Relaxed structures: amorphous Si44Y28Mg20Al8 oxynitride with 17% N

A learned potential made each cell by melting and quenching, and set its density. DFT then relaxed only the atoms.

A cell of the glass (Al3Mg6N8O40Si14Y9), relaxed in r2SCAN:
80
Lattice="10.0543 0 0 0 10.0543 0 0 0 10.0543" pbc="T T T"
Si 6.929 8.407 0.083
O 5.33 8.216 0.2
O 3.215 4.447 0.424
O 9.058 3.225 0.516
O 3.073 7.134 0.602
O 5.828 2.344 0.675
O 3.716 0.663 0.789
O 9.921 7.019 0.799
Y 1.62 5.742 1.319
Si 0.783 0.18 1.517
O 5.808 5.491 1.479
Si 4.78 1.576 1.641
O 9.306 9.547 1.607
N 7.395 7.819 1.698
Mg 7.599 0.809 1.801
Si 9.071 7.903 1.844
N 0.769 1.759 2.016
Si 9.674 2.978 2.024
Y 3.885 8.654 1.959
N 5.736 0.448 2.533
Si 6.387 6.639 2.504
O 0.379 4.335 2.559
O 3.973 2.545 2.651
N 1.684 9.371 2.696
N 8.282 2.55 2.963
Y 6.168 3.789 3.168
O 5.025 7.232 3.258
O 9.701 7.574 3.334
O 2.276 6.886 3.387
O 7.35 5.8 3.49
Si 1.192 8.101 3.705
Y 2.263 1.52 3.771
Si 5.347 0.621 4.154
O 3.852 9.994 4.29
Al 3.726 6.121 4.447
Mg 0.729 4.405 4.461
Si 8.691 2.324 4.615
O 4.975 4.861 4.567
O 5.521 2.101 4.77
O 8.414 0.734 4.937
O 0.25 2.504 4.93
Mg 8.404 6.416 4.982
O 2.537 4.746 5.055
O 1.008 8.452 5.302
O 6.112 9.671 5.253
O 7.91 3.409 5.538
O 10.025 5.665 5.624
O 2.672 1.889 5.884
O 3.393 7.122 5.881
Si 7.568 9.901 5.987
Y 4.179 3.452 6.07
N 8.301 8.337 6.231
Y 4.096 9.062 6.372
O 7.195 5.942 6.594
Si 10.026 8.557 6.608
Mg 0.944 1.794 6.765
Y 1.732 5.969 6.785
Al 7.372 4.211 7.027
O 0.213 10.039 7.166
Si 7.145 7.405 7.346
O 5.667 7.996 7.294
O 7.405 0.589 7.402
O 5.944 3.314 7.588
O 0.42 7.484 7.725
O 3.349 4.779 7.943
O 3.932 0.279 8.186
O 9.74 2.276 8.232
O 8.45 4.562 8.402
Mg 9.056 0.465 8.667
Y 5.829 1.408 8.717
O 2.464 2.411 8.817
Mg 9.388 6.411 9.03
N 7.648 7.44 8.95
Si 9.598 3.632 9.078
Si 2.476 3.993 9.113
N 0.902 4.695 9.127
Al 2.717 0.772 9.38
Y 4.673 6.082 9.743
O 1.207 0.039 9.98
O 7.363 10.031 9.97

A cell of the glass (Al3Mg6N8O40Si14Y9), relaxed in r2SCAN:
80
Lattice="10.0543 0 0 0 10.0543 0 0 0 10.0543" pbc="T T T"
Si 8.331 8.035 0.09
Mg 1.162 9.081 0.172
N 7.617 6.497 0.304
O 8.422 3.066 0.694
O 5.448 9.937 0.83
O 0.68 0.905 0.908
O 3.786 3.379 1.284
O 8.402 9.1 1.269
O 5.507 5.453 1.447
O 4.296 7.72 1.696
Y 6.028 2.937 1.779
O 0.033 5.157 1.823
Si 7.046 6.037 1.829
O 1.171 8.42 2.085
Si 4.705 9.192 2.072
Al 9.015 3.811 2.168
Al 4.16 6.183 2.518
O 3.349 10 2.501
Y 9.256 0.558 2.636
O 7.503 4.577 2.554
O 2.53 5.582 2.576
Y 2.035 3.506 2.673
O 7.283 1.614 2.886
N 7.315 6.966 3.187
Si 2.088 9.199 3.194
N 9.878 2.764 3.331
Y 0.723 6.575 3.406
O 5.682 9.299 3.363
O 5.354 3.621 3.688
O 1.161 0.197 3.987
Si 6.86 8.341 3.975
O 4.628 6.293 4.205
O 2.451 8.04 4.295
O 8.077 9.369 4.399
O 3.041 2.708 4.568
Mg 6.957 0.996 4.713
O 0.875 4.666 4.76
Y 6.453 5.394 4.799
Si 4.589 2.982 4.944
Si 9.923 3.338 4.927
Mg 2.037 1.251 5.447
O 5.254 1.577 5.452
O 9.978 7.234 5.522
O 6.318 7.909 5.48
O 8.493 4.099 5.606
Mg 4.119 7.597 5.611
Mg 1.349 8.592 6.016
N 0.341 2.2 6.05
O 5.057 3.983 6.17
Mg 0.955 5.743 6.364
O 2.91 9.76 6.438
O 7.803 1.152 6.634
Y 8.303 8.24 6.558
O 2.363 6.919 6.943
O 9.943 9.686 6.899
Si 9.441 1.198 7
O 7.428 5.987 7.022
Si 8.381 4.658 7.192
Y 5.779 2.297 7.495
O 9.844 5.073 7.753
O 4.732 7.008 7.832
Al 3.26 9.849 8.132
O 5.014 0.2 8.341
N 7.5 3.684 8.268
Si 3.195 6.911 8.385
N 9.591 1.727 8.672
O 2.156 0.885 8.887
Y 5.946 5.572 8.927
O 4.616 3.596 8.98
O 7.261 8.84 8.996
O 2.776 8.383 9.051
Si 8.223 2.491 9.263
N 2.896 5.629 9.445
O 6.9 1.449 9.482
O 9.818 7.792 9.473
Si 6.191 10.008 9.453
Si 1.027 1.799 9.626
Y 0.576 5.494 9.795
N 1.605 3.367 9.928
Si 3.241 3.955 9.864

A cell of the glass (Al2Mg7N9O40Si15Y9), relaxed in r2SCAN:
82
Lattice="10.1449 0 0 0 10.1449 0 0 0 10.1449" pbc="T T T"
O 4.772 0.736 0.262
Y 8.945 1.979 0.32
O 2.035 5.567 0.287
N 3.876 7.716 0.339
O 1.237 8.05 0.333
N 7.437 5.309 0.589
Si 1.025 9.625 0.584
O 3.165 2.805 0.706
O 0.081 3.755 0.807
Si 6.061 4.258 0.77
Si 2.441 7.125 0.957
O 6.593 9.206 1.268
O 6.753 2.886 1.354
Mg 5.477 7.391 1.62
O 4.971 5.04 1.659
O 9.594 6.579 2.021
O 8.294 0.951 2.114
Si 8.199 5.746 2.103
Y 8.758 8.807 2.138
O 0.877 9.851 2.165
Y 6.096 1.039 2.265
Y 3.004 4.299 2.408
N 2.365 6.72 2.611
O 7.215 6.954 2.629
O 8.484 4.565 3.201
Mg 8.44 2.58 3.316
O 4.859 7.792 3.475
Si 3.353 7.329 3.887
O 1.375 4.026 3.986
Y 0.294 5.967 4.043
O 6.821 1.878 4.142
O 10.059 1.877 4.087
O 4.136 3.361 4.095
O 9.509 8.562 4.225
Mg 6.509 6.905 4.45
Y 0.967 10.082 4.369
O 3.502 5.877 4.698
N 2.717 8.523 4.942
Si 0.79 2.883 5.011
O 5.976 5.098 5.022
Si 4.443 4.622 5.116
O 8.534 6.427 5.314
O 5.029 0.664 5.631
Si 6.525 1.354 5.647
O 1.907 1.82 5.659
Mg 3.807 2.193 5.854
Al 9.441 7.878 5.957
N 9.911 3.631 6.138
O 0.886 6.918 6.133
O 6.022 7.71 6.136
Mg 4.497 8.97 6.066
O 7.684 0.41 6.181
Y 7.755 4.559 6.15
O 3.936 4.015 6.531
Si 1.885 8.232 6.474
O 6.418 2.692 6.576
N 0.585 9.394 6.625
O 8.32 8.13 7.393
Si 6.769 7.602 7.555
Mg 1.877 0.601 7.724
N 3.07 8.664 7.662
Y 8.949 0.012 7.823
Si 9.992 3.316 7.778
O 7.205 6.012 8.019
O 4.147 6.271 8.197
O 0.125 1.784 8.285
O 3.397 1.874 8.342
Mg 6.583 2.574 8.468
N 8.447 3.73 8.503
O 1.093 4.167 8.538
Y 3.49 4.362 8.615
N 5.778 8.443 8.648
Si 4.104 7.775 8.777
O 7.275 0.9 9.233
Si 8.155 5.289 9.191
O 5.514 3.849 9.436
O 9.631 5.967 9.418
Al 6.102 9.795 9.805
Si 3.402 1.5 9.935
O 2.112 0.445 9.984
Si 0.606 4.898 9.96
O 9.687 9.941 10.116

A cell of the glass (Al3Mg6N8O40Si14Y9), relaxed in r2SCAN:
80
Lattice="10.0543 0 0 0 10.0543 0 0 0 10.0543" pbc="T T T"
Si 7.997 3.124 0.079
O 2.017 4.066 0.131
O 2.499 0.477 0.335
Y 2.261 6.472 0.391
Y 3.429 2.486 0.583
Si 1.222 9.519 0.627
O 9.963 0.457 0.655
O 4.642 5.048 0.67
N 7.288 4.557 0.774
O 9.766 6.565 0.937
O 3.724 8.145 1.02
Mg 5.68 8.464 1.034
Si 5.817 4.316 1.549
N 8.157 2.18 1.656
N 5.405 2.675 1.822
O 6.351 0.043 2.041
Si 9.522 1.253 1.993
Y 9.448 4.452 2.015
N 1.189 8.76 2.191
Si 6.65 1.616 2.348
O 0.602 2.4 2.454
O 1.319 5.863 2.607
Al 10.046 7.078 2.636
Mg 3.247 9.372 2.575
O 5.917 7.518 2.813
O 3.019 1.414 2.991
O 5.633 4.881 3.135
O 9.398 0.288 3.312
O 8.751 5.98 3.305
N 2.753 3.869 3.43
Si 1.87 2.438 3.559
Si 5.172 6.384 3.659
O 3.555 6.46 3.707
Si 0.559 9.279 3.706
Si 2.29 5.423 3.831
N 6.628 1.637 4.089
Y 4.629 2.867 4.171
Y 6.327 9.29 4.156
O 0.04 7.864 4.297
O 4.233 9.376 4.354
O 1.62 9.853 4.736
O 1.332 2.359 5.078
O 5.69 6.442 5.19
O 7.937 3.796 5.269
O 1.54 5.544 5.277
Y 7.88 5.982 5.284
Si 7.359 2.331 5.477
O 7.85 8.74 5.549
Al 3.075 9.395 5.643
O 8.336 1.254 6.22
Mg 1.913 3.863 6.22
O 3.895 3.895 6.206
O 5.988 2.477 6.516
O 2.811 7.877 6.487
Mg 1.14 1.15 6.693
Mg 4.405 6.7 6.736
Y 0.747 7.226 6.695
Si 8.491 9.715 6.655
O 2.982 0.429 7.011
O -0.001 9.487 6.953
O 8.785 6.496 7.12
O 5.338 8.39 7.193
Si 4.97 3.543 7.379
O 1.216 2.956 7.796
O 5.621 4.964 7.848
O 7.566 9.575 8.014
Mg 6.016 1.244 8.359
O 0.974 5.593 8.415
Si 6.319 8.589 8.452
O 4.506 2.618 8.627
Y 3.395 9.01 8.648
O 3.733 6.674 8.725
O 7.344 2.305 9
Si 0.886 4.025 8.974
Al 5.247 5.97 9.308
Y 8.564 6.059 9.28
O 5.438 9.71 9.35
N 6.56 7.275 9.484
O 1.334 8.406 9.491
N 9.464 3.868 9.764

A cell of the glass (Al3Mg7N8O41Si14Y9), relaxed in r2SCAN:
82
Lattice="10.1188 0 0 0 10.1188 0 0 0 10.1188" pbc="T T T"
O 5.657 4.615 0.106
O 7.575 0.786 0.24
N 1.528 1.298 0.53
N 3.482 9.378 0.517
O 2.432 4.765 0.582
Si 3.179 0.892 0.8
Mg 4.944 6.327 0.812
Si 8.689 4.321 1.086
Y 1.471 8.432 1.222
Y 5.526 2.728 1.336
N 7.572 8.583 1.424
O 0.022 3.811 1.638
O 8.419 5.881 1.623
Si 7.557 0.135 1.729
O 7.605 3.343 1.778
Si 2.278 5.6 1.987
O 0.908 6.452 2.061
O 3.443 6.732 2.266
O 3.496 1.363 2.365
Si 7.584 7.179 2.354
O 6.059 6.35 2.542
O 8.944 0.72 2.593
O 6.415 0.985 2.609
Y 1.379 2.417 2.987
O 5.084 3.81 3.247
O 2.313 4.511 3.204
O 0.573 8.946 3.25
Mg 4.527 7.527 3.749
Si 5.909 5.133 3.82
Y 9.628 5.544 3.82
Y 7.857 2.526 3.931
N 8.12 7.283 3.936
Si 9.683 10.058 3.864
O 7.387 4.639 4.25
O 5.869 8.885 4.278
Y 4.609 0.831 4.36
O 9.896 3.346 4.358
O 0.559 0.959 4.627
Al 3.435 4.306 4.629
O 2.962 2.537 4.839
N 4.748 5.765 4.901
Mg 1.463 8.427 4.94
Si 7.345 8.444 4.912
O 8.442 9.72 4.867
O 3.246 9.274 5.112
O 0.809 6.633 5.22
O 6.381 1.856 5.45
O 2.254 4.664 5.956
Y 1.02 2.746 6.359
O 6.99 8.039 6.449
Si 1.11 5.68 6.513
O 9.921 4.693 6.722
O 4.483 0.961 6.847
O 1.231 8.871 6.804
Y 5.262 6.853 6.923
Al 2.96 9.743 6.871
Si 6.042 1.552 7.037
O 7.147 0.567 7.716
O 3.87 8.579 7.833
O 2.148 0.911 7.891
O 6.775 5.529 7.913
N 1.457 6.463 7.977
N 6.02 2.865 8.125
O 4.292 5.094 8.098
Mg 8.721 5.523 8.058
O 9.136 7.485 8.102
Si 0.596 7.986 8.057
Mg 3.632 2.35 8.243
O 2.077 3.646 8.394
O 9.956 1.738 8.561
Si 5.747 4.454 8.587
Mg 8.008 2.077 8.931
Al 2.669 5.358 8.938
Y 7.595 8.913 8.981
Si 0.967 0.662 9.115
Si 4.055 8.342 9.45
N 0.596 9.122 9.355
O 5.637 7.848 9.471
O 8.796 4.145 9.585
O 3.304 6.929 9.809
O 4.156 1.841 10.031
Mg 0.894 3.29 9.95

A cell of the glass (Al2Mg7N8O41Si14Y10), relaxed in r2SCAN:
82
Lattice="10.1536 0 0 0 10.1536 0 0 0 10.1536" pbc="T T T"
Mg 1.841 9.21 0.331
O 7.238 6.313 0.376
O 7.365 0.781 0.475
Si 8.841 0.059 0.843
O 2.521 1.565 0.841
Si 6.902 2.396 0.768
O 0.253 4.73 0.806
O 1.357 7.189 0.854
O 8.525 8.616 0.931
O 4.095 4.736 1.096
O 8.345 2.978 1.27
Y 0.397 2.419 1.384
Y 3.544 6.998 1.589
O 5.555 8.609 1.793
O 5.729 2.307 1.915
Y 8.369 5.125 1.877
Y 4.233 0.613 2.05
O 9.426 0.521 2.3
O 2.624 9.085 2.262
Mg 4.448 3.675 2.766
Mg 0.626 7.79 2.793
O 9.312 6.645 2.939
O 3.389 2.042 3.4
Si 5.777 8.381 3.397
N 0.612 2.661 3.663
O 2.024 6.792 3.774
O 4.462 7.484 3.761
O 2.648 4.374 3.879
O 5.427 9.956 3.942
O 5.466 4.665 4.1
Si 2.218 2.796 4.231
N 8.098 4.414 4.2
Mg 2.827 8.578 4.245
O 6.926 7.72 4.287
Y 9.769 0.736 4.649
Mg 8.45 6.436 4.617
O 0.782 8.979 4.643
O 6.275 2.25 4.78
Al 9.734 3.816 4.782
Si 1.989 5.577 4.842
Si 6.661 3.872 4.875
O 7.768 0.033 5.058
Si 6.299 0.681 5.065
Mg 4.94 6.177 5.224
N 0.582 5.104 5.684
O 2.394 2.518 5.804
O 9.293 2.563 5.96
O 3.152 5.684 6.039
O 2.829 8.851 6.207
Si 1.178 8.877 6.293
O 6.362 4.106 6.507
O 5.741 0.336 6.55
O 8.373 6.772 6.567
Y 7.146 8.562 6.65
O 5.5 7.142 6.856
N 0.241 10.113 6.943
O 0.982 7.448 7.035
Al 9.898 6.147 7.31
Y 2.127 3.877 7.408
Si 9.094 2.884 7.544
Y 5.838 2.233 7.756
O 9.007 4.479 7.81
Y 3.36 7.179 7.799
O 7.917 1.962 8.068
O 0.409 2.404 8.243
Y 6.855 5.582 8.165
Si 0.592 0.706 8.402
O 2.256 0.527 8.663
O 4.672 5.435 8.761
O 1.645 5.598 8.79
N 3.657 2.979 8.887
O 7.115 8.262 8.887
N 9.488 6.773 9.185
Si 3.273 1.477 9.547
N 6.212 3.461 9.724
O 4.649 0.625 9.827
Si 4.621 4.16 9.789
O 3.689 8.115 9.819
Si 8.179 7.521 9.934
N 0.023 0.335 9.966
Si 0.633 6.035 10.028
Mg 5.545 8.994 9.96
